Relaxed surfaces of Pa3As7Y4 (I4/mmm)

Miller indices refer to the conventional cell with roughly a = 4.1 Å, c = 40.6 Å. A slab's termination, or an adsorbate's site, needn't be the most stable one. Unless it was free, the lattice is the bulk crystal's, which may come from another functional.

A (001) slab (7 As, 3 Pa and 4 Y atoms), relaxed in RPBE:
14
Lattice="4.1345 0 0 0 4.1345 0 0 0 33.0505" pbc="T T F"
As 2.067 2.067 7.667
Y 0 0 7.877
Y 2.067 2.067 10.635
As 0 0 10.736
Pa 0 0 13.637
As 2.067 2.067 13.569
As 0 0 16.525
Pa 2.067 2.067 16.525
Pa 0 0 19.413
As 2.067 2.067 19.482
As 0 0 22.314
Y 2.067 2.067 22.415
Y 0 0 25.173
As 2.067 2.067 25.383

A (001) slab with H added as an adsorbate (28 As, 1 H, 12 Pa and 16 Y atoms), relaxed in RPBE with the first 32 atoms held:
57
Lattice="8.269 0 0 0 8.269 0 0 0 33.0505" pbc="T T F"
As 2.067 2.067 6.417
As 6.202 2.067 6.417
As 2.067 6.202 6.417
As 6.202 6.202 6.417
Y 0 0 6.627
Y 4.134 0 6.627
Y 0 4.134 6.627
Y 4.134 4.134 6.627
Y 2.067 2.067 9.385
Y 6.202 2.067 9.385
Y 2.067 6.202 9.385
Y 6.202 6.202 9.385
As 0 0 9.486
As 4.134 0 9.486
As 0 4.134 9.486
As 4.134 4.134 9.486
As 2.067 2.067 12.319
As 6.202 2.067 12.319
As 2.067 6.202 12.319
As 6.202 6.202 12.319
Pa 0 0 12.387
Pa 4.134 0 12.387
Pa 0 4.134 12.387
Pa 4.134 4.134 12.387
As 0 0 15.275
As 4.134 0 15.275
Pa 2.067 2.067 15.275
Pa 6.202 2.067 15.275
As 0 4.134 15.275
As 4.134 4.134 15.275
Pa 2.067 6.202 15.275
Pa 6.202 6.202 15.275
Pa 4.132 0.002 18.17
Pa 8.266 -0.001 18.164
As 2.064 2.067 18.208
As 6.199 2.067 18.231
Pa 4.132 4.133 18.17
Pa 8.266 4.135 18.164
As 2.066 6.202 18.226
As 6.198 6.202 18.22
As 4.13 0.006 21.087
Y 2.044 2.067 21.098
As 0.001 4.137 21.069
As 4.13 4.129 21.087
Y 2.075 6.202 21.15
Y 6.199 6.202 21.128
As 0.001 8.267 21.069
Y 6.199 2.067 21.163
Y 4.204 4.205 23.916
Y 8.265 4.165 23.884
Y 4.204 8.199 23.916
Y 8.265 8.238 23.884
As 2.192 2.067 24.133
As 6.216 2.067 24.164
As 2.086 6.202 24.161
As 6.249 6.202 24.157
H 0.872 2.067 25.034

A (001) slab with H added as an adsorbate (28 As, 1 H, 12 Pa and 16 Y atoms), relaxed in RPBE with the first 32 atoms held:
57
Lattice="8.269 0 0 0 8.269 0 0 0 33.0505" pbc="T T F"
As 2.067 2.067 6.417
As 6.202 2.067 6.417
As 2.067 6.202 6.417
As 6.202 6.202 6.417
Y 0 0 6.627
Y 4.134 0 6.627
Y 0 4.134 6.627
Y 4.134 4.134 6.627
Y 2.067 2.067 9.385
Y 6.202 2.067 9.385
Y 2.067 6.202 9.385
Y 6.202 6.202 9.385
As 0 0 9.486
As 4.134 0 9.486
As 0 4.134 9.486
As 4.134 4.134 9.486
As 2.067 2.067 12.319
As 6.202 2.067 12.319
As 2.067 6.202 12.319
As 6.202 6.202 12.319
Pa 0 0 12.387
Pa 4.134 0 12.387
Pa 0 4.134 12.387
Pa 4.134 4.134 12.387
As 0 0 15.275
As 4.134 0 15.275
Pa 2.067 2.067 15.275
Pa 6.202 2.067 15.275
As 0 4.134 15.275
As 4.134 4.134 15.275
Pa 2.067 6.202 15.275
Pa 6.202 6.202 15.275
Pa 4.136 0 18.163
As 2.066 2.066 18.207
As 6.202 2.069 18.229
Pa 0 4.136 18.163
Pa 4.131 4.131 18.175
As 2.069 6.202 18.229
As 6.2 6.2 18.22
Pa 8.267 8.267 18.162
As 0.003 0.003 21.064
As 4.143 0.015 21.072
Y 2.049 2.049 21.085
As 0.015 4.143 21.072
As 4.126 4.126 21.106
Y 6.204 6.204 21.124
Y 6.208 2.084 21.158
Y 2.084 6.208 21.158
Y 4.232 4.232 23.936
Y 8.263 4.223 23.887
Y 4.223 8.263 23.887
Y 8.268 8.268 23.877
As 6.25 2.107 24.161
As 2.151 2.151 24.159
As 6.247 6.247 24.16
As 2.107 6.25 24.161
H 1.467 1.467 25.385

A (001) slab with CO added as an adsorbate (28 As, 1 C, 1 O, 12 Pa and 16 Y atoms), relaxed in RPBE with the first 32 atoms held:
58
Lattice="8.269 0 0 0 8.269 0 0 0 33.0505" pbc="T T F"
As 2.067 2.067 6.417
As 6.202 2.067 6.417
As 2.067 6.202 6.417
As 6.202 6.202 6.417
Y 0 0 6.627
Y 4.134 0 6.627
Y 0 4.134 6.627
Y 4.134 4.134 6.627
Y 2.067 2.067 9.385
Y 6.202 2.067 9.385
Y 2.067 6.202 9.385
Y 6.202 6.202 9.385
As 0 0 9.486
As 4.134 0 9.486
As 0 4.134 9.486
As 4.134 4.134 9.486
As 2.067 2.067 12.319
As 6.202 2.067 12.319
As 2.067 6.202 12.319
As 6.202 6.202 12.319
Pa 0 0 12.387
Pa 4.134 0 12.387
Pa 0 4.134 12.387
Pa 4.134 4.134 12.387
As 0 0 15.275
As 4.134 0 15.275
Pa 2.067 2.067 15.275
Pa 6.202 2.067 15.275
As 0 4.134 15.275
As 4.134 4.134 15.275
Pa 2.067 6.202 15.275
Pa 6.202 6.202 15.275
As 2.068 2.064 18.233
As 6.201 2.064 18.233
Pa 0 4.131 18.165
Pa 4.134 4.131 18.167
As 2.068 6.198 18.233
As 6.201 6.198 18.233
Pa 0 8.266 18.163
Pa 4.134 8.265 18.165
As 0 8.267 21.048
As 0 4.133 21.066
As 4.134 4.133 21.064
As 4.134 8.267 21.066
Y 2.063 2.061 21.173
Y 6.206 2.061 21.173
Y 2.063 6.204 21.172
Y 6.206 6.204 21.172
Y 0 4.133 23.924
Y 4.134 4.134 23.926
Y 4.134 8.266 23.924
Y 0 8.266 23.966
As 2.074 2.072 24.138
As 6.195 2.072 24.138
As 2.074 6.193 24.136
As 6.195 6.193 24.136
C 0 0.018 26.551
O 0 0.033 27.696
